Relaxed structures: P63/mmc Ru(10-10) on Cmcm YSi(001)

4 cells of Ru(10-10) on 2 of YSi(001), with [0001] along [100]; the film is strained by +0.2% and −2.5% in the plane and +0.9% along its normal. The learned potential PET-MAD placed the film on the substrate, for up to three pairs of terminations. DFT then relaxed up to 6 Å on each side of the interface, with the rest of the substrate held and the rest of the film rigid, and the same atoms of each slab alone.

The interface (Ru40Si12Y12), relaxed in r2SCAN+rVV10:
64
Lattice="4.2762 0 0 0 10.5256 0 0 0 34.56" pbc="T T F"
Si 2.135 0.631 6.524
Y 2.137 3.858 6.549
Si 4.273 5.894 6.524
Y 4.275 9.121 6.549
Y 0.001 1.488 8.446
Y 2.139 6.751 8.446
Si 0.001 4.475 8.456
Si 2.139 9.738 8.456
Si 2.138 0.765 10.398
Y 2.138 3.77 10.379
Si 0 6.028 10.398
Y 0 9.033 10.379
Y 4.225 1.46 12.305
Si 0.016 4.431 12.318
Y 2.188 6.723 12.305
Si 2.121 9.693 12.319
Si 1.984 0.733 14.209
Si 0.152 5.997 14.208
Y 2.15 3.781 14.283
Y 4.262 9.043 14.286
Y 3.92 1.61 16.162
Y 2.489 6.87 16.162
Si 0.069 4.591 16.279
Si 2.067 9.853 16.282
Ru 1.124 3.311 17.989
Ru 1.003 8.574 17.987
Ru 1.179 0.701 18.122
Ru 0.947 5.963 18.122
Ru 3.172 4.641 18.743
Ru 3.231 9.904 18.742
Ru 3.245 2.043 18.914
Ru 3.157 7.306 18.914
Ru 1.067 4.639 20.347
Ru 1.059 9.901 20.347
Ru 1.083 2.03 20.413
Ru 1.043 7.294 20.413
Ru 3.233 0.696 21.131
Ru 3.17 5.959 21.131
Ru 3.221 3.338 21.152
Ru 3.182 8.601 21.152
Ru 1.073 0.696 22.719
Ru 1.068 3.336 22.73
Ru 1.054 5.959 22.719
Ru 1.059 8.598 22.73
Ru 3.201 2.016 23.511
Ru 3.201 4.648 23.511
Ru 3.201 7.279 23.511
Ru 3.201 9.91 23.511
Ru 1.063 2.014 25.089
Ru 1.063 4.646 25.089
Ru 1.063 7.277 25.089
Ru 1.063 9.909 25.089
Ru 3.203 0.699 25.875
Ru 3.203 3.33 25.875
Ru 3.203 5.961 25.875
Ru 3.203 8.593 25.875
Ru 1.062 0.698 27.4
Ru 1.062 3.329 27.4
Ru 1.062 5.961 27.4
Ru 1.062 8.592 27.4
Ru 3.197 2.014 28.086
Ru 3.197 4.645 28.086
Ru 3.197 7.277 28.086
Ru 3.197 9.908 28.086

The strained slab of P63/mmc Ru(10-10) alone (Ru40), relaxed in r2SCAN+rVV10:
40
Lattice="4.2762 0 0 0 10.5256 0 0 0 23.04" pbc="T T F"
Ru 1.063 0.701 6.51
Ru 1.063 3.333 6.51
Ru 1.063 5.964 6.51
Ru 1.063 8.595 6.51
Ru 3.202 2.017 7.218
Ru 3.202 4.648 7.218
Ru 3.202 7.28 7.218
Ru 3.202 9.911 7.218
Ru 1.064 2.017 8.767
Ru 1.064 4.648 8.767
Ru 1.064 7.28 8.767
Ru 1.064 9.911 8.767
Ru 3.202 0.701 9.549
Ru 3.201 3.333 9.549
Ru 3.201 5.964 9.549
Ru 3.201 8.595 9.549
Ru 1.064 0.701 11.126
Ru 1.064 3.333 11.126
Ru 1.064 5.964 11.126
Ru 1.064 8.595 11.126
Ru 3.201 2.017 11.909
Ru 3.201 4.649 11.909
Ru 3.201 7.28 11.909
Ru 3.201 9.912 11.909
Ru 1.063 2.015 13.488
Ru 1.063 4.647 13.488
Ru 1.063 7.278 13.488
Ru 1.063 9.91 13.488
Ru 3.203 0.7 14.274
Ru 3.203 3.331 14.274
Ru 3.203 5.962 14.274
Ru 3.203 8.594 14.274
Ru 1.063 0.699 15.799
Ru 1.063 3.33 15.799
Ru 1.063 5.962 15.799
Ru 1.063 8.593 15.799
Ru 3.198 2.015 16.485
Ru 3.198 4.646 16.485
Ru 3.198 7.278 16.485
Ru 3.198 9.909 16.485
